Relaxed structures from a DFT study of CH2N adsorbed on Si-terminated C49-TiSi2(021) (axes a < c < b)

They can include metastable forms and reference structures, such as a clean host or a free molecule. Learned potentials proposed many of the starting structures, and made any amorphous part.

A slab (CH2NSi60Ti30), relaxed in rev-vdW-DF2 with the first 50 atoms held:
94
Lattice="11.7086 0 0 -1.6479 11.592 0 0 0 25" pbc="T T F"
Si 1.822 2.099 6
Si 10.859 4.418 6
Si 8.188 6.736 6
Si 5.517 9.055 6
Si 2.845 11.373 6
Si 8.806 2.053 6.371
Si 6.135 4.371 6.371
Si 3.464 6.689 6.371
Si 0.793 9.008 6.371
Si 9.83 11.326 6.371
Ti 7.108 0.096 7.026
Ti 4.437 2.414 7.026
Ti 1.766 4.732 7.026
Ti -0.906 7.051 7.026
Ti 8.132 9.369 7.026
Ti 11.299 2.226 7.299
Ti 8.627 4.544 7.299
Ti 5.956 6.863 7.299
Ti 3.285 9.181 7.299
Ti 0.614 11.499 7.299
Si 9.6 0.269 7.954
Si 6.929 2.587 7.954
Si 4.258 4.906 7.954
Si 1.586 7.224 7.954
Si -1.085 9.543 7.954
Si 4.876 0.222 8.325
Si 2.205 2.541 8.325
Si -0.466 4.859 8.325
Si 8.571 7.177 8.325
Si 5.9 9.496 8.325
Si 0.732 0.844 9.162
Si 9.77 3.162 9.162
Si 7.098 5.481 9.162
Si 4.427 7.799 9.162
Si 1.756 10.117 9.162
Si 7.717 0.797 9.533
Si 5.045 3.115 9.533
Si 2.374 5.434 9.533
Si -0.297 7.752 9.533
Si 8.74 10.07 9.533
Ti 3.347 1.158 10.188
Ti 0.676 3.477 10.188
Ti 9.713 5.795 10.188
Ti 7.042 8.114 10.188
Ti 4.371 10.432 10.188
Ti 10.209 0.97 10.46
Ti 7.538 3.289 10.46
Ti 4.866 5.607 10.46
Ti 2.195 7.926 10.46
Ti -0.476 10.244 10.46
Si 5.844 1.341 11.131
Si 3.172 3.655 11.136
Si 0.499 5.971 11.137
Si 9.556 8.286 11.125
Si 6.866 10.605 11.107
Si 1.151 1.33 11.531
Si 10.182 3.64 11.507
Si 7.509 5.944 11.511
Si 4.813 8.261 11.507
Si 2.154 10.581 11.519
Si 8.722 1.93 12.328
Si 6.042 4.247 12.322
Si 3.347 6.575 12.325
Si 9.769 11.246 12.347
Si 0.661 8.908 12.351
Si 7.62 8.712 12.684
Si 3.933 1.821 12.818
Si 1.256 4.152 12.819
Si 10.285 6.464 12.802
Si 4.956 11.112 12.81
Ti 8.586 4.471 13.326
Ti 5.891 6.79 13.33
Ti 11.232 2.204 13.351
Ti 3.237 9.14 13.375
Ti 0.567 11.44 13.37
Ti 6.478 2.04 13.617
Ti 3.797 4.37 13.609
Ti 1.095 6.701 13.621
Ti 7.54 11.221 13.565
Ti 10.022 9.039 13.651
Si 5.859 9.346 14.247
Si 8.461 6.997 14.325
Si 4.808 0.124 14.372
Si 2.158 2.476 14.381
Si -0.557 4.774 14.364
Si 8.914 2.085 14.644
Si 6.229 4.459 14.638
Si 3.511 6.77 14.645
Si 0.795 9.13 14.67
Si 11.63 0.045 14.791
N 8.855 10.267 14.993
C 7.621 10.079 15.638
H 7.502 9.076 16.077
H 7.289 10.873 16.322

A slab (CH2NSi60Ti30), relaxed in rev-vdW-DF2 with the first 50 atoms held:
94
Lattice="11.7086 0 0 -1.6479 11.592 0 0 0 25" pbc="T T F"
Si 1.822 2.099 6
Si 10.859 4.418 6
Si 8.188 6.736 6
Si 5.517 9.055 6
Si 2.845 11.373 6
Si 8.806 2.053 6.371
Si 6.135 4.371 6.371
Si 3.464 6.689 6.371
Si 0.793 9.008 6.371
Si 9.83 11.326 6.371
Ti 7.108 0.096 7.026
Ti 4.437 2.414 7.026
Ti 1.766 4.732 7.026
Ti -0.906 7.051 7.026
Ti 8.132 9.369 7.026
Ti 11.299 2.226 7.299
Ti 8.627 4.544 7.299
Ti 5.956 6.863 7.299
Ti 3.285 9.181 7.299
Ti 0.614 11.499 7.299
Si 9.6 0.269 7.954
Si 6.929 2.587 7.954
Si 4.258 4.906 7.954
Si 1.586 7.224 7.954
Si -1.085 9.543 7.954
Si 4.876 0.222 8.325
Si 2.205 2.541 8.325
Si -0.466 4.859 8.325
Si 8.571 7.177 8.325
Si 5.9 9.496 8.325
Si 0.732 0.844 9.162
Si 9.77 3.162 9.162
Si 7.098 5.481 9.162
Si 4.427 7.799 9.162
Si 1.756 10.117 9.162
Si 7.717 0.797 9.533
Si 5.045 3.115 9.533
Si 2.374 5.434 9.533
Si -0.297 7.752 9.533
Si 8.74 10.07 9.533
Ti 3.347 1.158 10.188
Ti 0.676 3.477 10.188
Ti 9.713 5.795 10.188
Ti 7.042 8.114 10.188
Ti 4.371 10.432 10.188
Ti 10.209 0.97 10.46
Ti 7.538 3.289 10.46
Ti 4.866 5.607 10.46
Ti 2.195 7.926 10.46
Ti -0.476 10.244 10.46
Si 5.841 1.34 11.138
Si 3.173 3.655 11.137
Si 0.492 5.963 11.103
Si 9.548 8.298 11.129
Si 6.871 10.61 11.136
Si 1.145 1.33 11.504
Si 10.18 3.642 11.516
Si 7.506 5.964 11.513
Si 4.858 8.263 11.491
Si 2.166 10.593 11.508
Si 8.704 1.95 12.322
Si 6.029 4.282 12.332
Si 9.729 11.23 12.335
Si 3.383 6.603 12.351
Si 0.765 8.892 12.431
Si 3.92 1.841 12.804
Si 1.247 4.101 12.793
Si 10.287 6.459 12.786
Si 7.646 8.784 12.803
Si 4.976 11.135 12.81
Ti 11.255 2.174 13.342
Ti 8.565 4.5 13.331
Ti 3.341 9.172 13.284
Ti 0.539 11.462 13.341
Ti 5.908 6.84 13.359
Ti 1.105 6.596 13.516
Ti 6.451 2.073 13.614
Ti 3.76 4.398 13.615
Ti 10.19 9.013 13.585
Ti 7.5 11.34 13.619
Si 4.785 0.119 14.332
Si -0.558 4.758 14.328
Si 5.873 9.433 14.345
Si 2.106 2.44 14.362
Si 8.519 7.098 14.364
Si 8.867 2.18 14.631
Si 6.194 4.499 14.647
Si 3.476 6.89 14.704
Si 9.833 11.469 14.756
Si 1.406 8.64 14.873
N -0.413 10.425 14.861
C 0.34 9.842 15.974
H 0.946 10.591 16.509
H -0.296 9.288 16.684

A slab (CH2NSi60Ti30), relaxed in rev-vdW-DF2 with the first 50 atoms held:
94
Lattice="11.7086 0 0 -1.6479 11.592 0 0 0 25" pbc="T T F"
Si 1.822 2.099 6
Si 10.859 4.418 6
Si 8.188 6.736 6
Si 5.517 9.055 6
Si 2.845 11.373 6
Si 8.806 2.053 6.371
Si 6.135 4.371 6.371
Si 3.464 6.689 6.371
Si 0.793 9.008 6.371
Si 9.83 11.326 6.371
Ti 7.108 0.096 7.026
Ti 4.437 2.414 7.026
Ti 1.766 4.732 7.026
Ti -0.906 7.051 7.026
Ti 8.132 9.369 7.026
Ti 11.299 2.226 7.299
Ti 8.627 4.544 7.299
Ti 5.956 6.863 7.299
Ti 3.285 9.181 7.299
Ti 0.614 11.499 7.299
Si 9.6 0.269 7.954
Si 6.929 2.587 7.954
Si 4.258 4.906 7.954
Si 1.586 7.224 7.954
Si -1.085 9.543 7.954
Si 4.876 0.222 8.325
Si 2.205 2.541 8.325
Si -0.466 4.859 8.325
Si 8.571 7.177 8.325
Si 5.9 9.496 8.325
Si 0.732 0.844 9.162
Si 9.77 3.162 9.162
Si 7.098 5.481 9.162
Si 4.427 7.799 9.162
Si 1.756 10.117 9.162
Si 7.717 0.797 9.533
Si 5.045 3.115 9.533
Si 2.374 5.434 9.533
Si -0.297 7.752 9.533
Si 8.74 10.07 9.533
Ti 3.347 1.158 10.188
Ti 0.676 3.477 10.188
Ti 9.713 5.795 10.188
Ti 7.042 8.114 10.188
Ti 4.371 10.432 10.188
Ti 10.209 0.97 10.46
Ti 7.538 3.289 10.46
Ti 4.866 5.607 10.46
Ti 2.195 7.926 10.46
Ti -0.476 10.244 10.46
Si 5.852 1.346 11.129
Si 3.167 3.665 11.127
Si 0.497 5.971 11.136
Si 9.537 8.288 11.136
Si 6.878 10.607 11.127
Si 1.135 1.319 11.505
Si 10.18 3.639 11.512
Si 7.512 5.954 11.512
Si 4.841 8.265 11.505
Si 2.131 10.55 11.485
Si 8.706 1.945 12.331
Si 6.043 4.256 12.331
Si 3.367 6.569 12.321
Si 0.68 8.877 12.332
Si 9.724 11.213 12.321
Si 3.907 1.849 12.785
Si 1.248 4.138 12.811
Si 10.285 6.454 12.815
Si 7.615 8.773 12.811
Si 4.975 11.084 12.785
Ti 11.248 2.168 13.325
Ti 8.572 4.481 13.338
Ti 5.906 6.804 13.325
Ti 3.246 9.097 13.328
Ti 0.536 11.449 13.327
Ti 3.783 4.365 13.609
Ti 1.116 6.677 13.615
Ti 10.148 9 13.615
Ti 7.484 11.315 13.609
Ti 6.451 2.037 13.678
Si 3.016 11.57 14.193
Si 2.107 2.443 14.369
Si -0.551 4.755 14.37
Si 8.48 7.079 14.37
Si 5.817 9.385 14.369
Si 8.915 2.143 14.643
Si 6.21 4.492 14.643
Si 3.547 6.778 14.638
Si 9.906 11.421 14.638
Si 0.871 9.098 14.651
N 5.569 1.026 15.34
C 5.578 1.051 16.619
H 6.205 1.781 17.149
H 4.971 0.358 17.22

A slab (CH2NSi60Ti30), relaxed in rev-vdW-DF2 with the first 50 atoms held:
94
Lattice="11.7086 0 0 -1.6479 11.592 0 0 0 25" pbc="T T F"
Si 1.822 2.099 6
Si 10.859 4.418 6
Si 8.188 6.736 6
Si 5.517 9.055 6
Si 2.845 11.373 6
Si 8.806 2.053 6.371
Si 6.135 4.371 6.371
Si 3.464 6.689 6.371
Si 0.793 9.008 6.371
Si 9.83 11.326 6.371
Ti 7.108 0.096 7.026
Ti 4.437 2.414 7.026
Ti 1.766 4.732 7.026
Ti -0.906 7.051 7.026
Ti 8.132 9.369 7.026
Ti 11.299 2.226 7.299
Ti 8.627 4.544 7.299
Ti 5.956 6.863 7.299
Ti 3.285 9.181 7.299
Ti 0.614 11.499 7.299
Si 9.6 0.269 7.954
Si 6.929 2.587 7.954
Si 4.258 4.906 7.954
Si 1.586 7.224 7.954
Si -1.085 9.543 7.954
Si 4.876 0.222 8.325
Si 2.205 2.541 8.325
Si -0.466 4.859 8.325
Si 8.571 7.177 8.325
Si 5.9 9.496 8.325
Si 0.732 0.844 9.162
Si 9.77 3.162 9.162
Si 7.098 5.481 9.162
Si 4.427 7.799 9.162
Si 1.756 10.117 9.162
Si 7.717 0.797 9.533
Si 5.045 3.115 9.533
Si 2.374 5.434 9.533
Si -0.297 7.752 9.533
Si 8.74 10.07 9.533
Ti 3.347 1.158 10.188
Ti 0.676 3.477 10.188
Ti 9.713 5.795 10.188
Ti 7.042 8.114 10.188
Ti 4.371 10.432 10.188
Ti 10.209 0.97 10.46
Ti 7.538 3.289 10.46
Ti 4.866 5.607 10.46
Ti 2.195 7.926 10.46
Ti -0.476 10.244 10.46
Si 5.842 1.335 11.143
Si 3.171 3.666 11.126
Si 0.498 5.971 11.126
Si 9.536 8.289 11.126
Si 6.878 10.61 11.126
Si 1.158 1.312 11.514
Si 10.196 3.648 11.516
Si 7.52 5.971 11.516
Si 4.831 8.286 11.514
Si 2.145 10.566 11.492
Si 8.73 1.951 12.32
Si 6.046 4.282 12.32
Si 3.371 6.597 12.332
Si 9.751 11.222 12.332
Si 0.693 8.893 12.389
Si 3.929 1.855 12.777
Si 1.252 4.129 12.809
Si 10.288 6.458 12.784
Si 7.607 8.776 12.809
Si 4.979 11.106 12.777
Ti 11.266 2.159 13.33
Ti 8.586 4.496 13.332
Ti 5.894 6.821 13.33
Ti 3.201 9.197 13.382
Ti 0.641 11.419 13.382
Ti 6.505 2.099 13.611
Ti 3.787 4.389 13.606
Ti 1.111 6.649 13.577
Ti 10.122 8.991 13.578
Ti 7.507 11.322 13.606
Si -0.56 4.75 14.345
Si 8.476 7.069 14.345
Si 2.119 2.456 14.351
Si 5.828 9.398 14.351
Si 4.965 0.325 14.459
Si 8.921 2.155 14.635
Si 6.221 4.499 14.635
Si 3.499 6.825 14.655
N 2.19 10.617 14.732
Si 9.96 11.38 14.655
Si 0.6 8.785 14.887
C 1.648 9.991 15.955
H 2.429 9.509 16.567
H 1.064 10.695 16.571
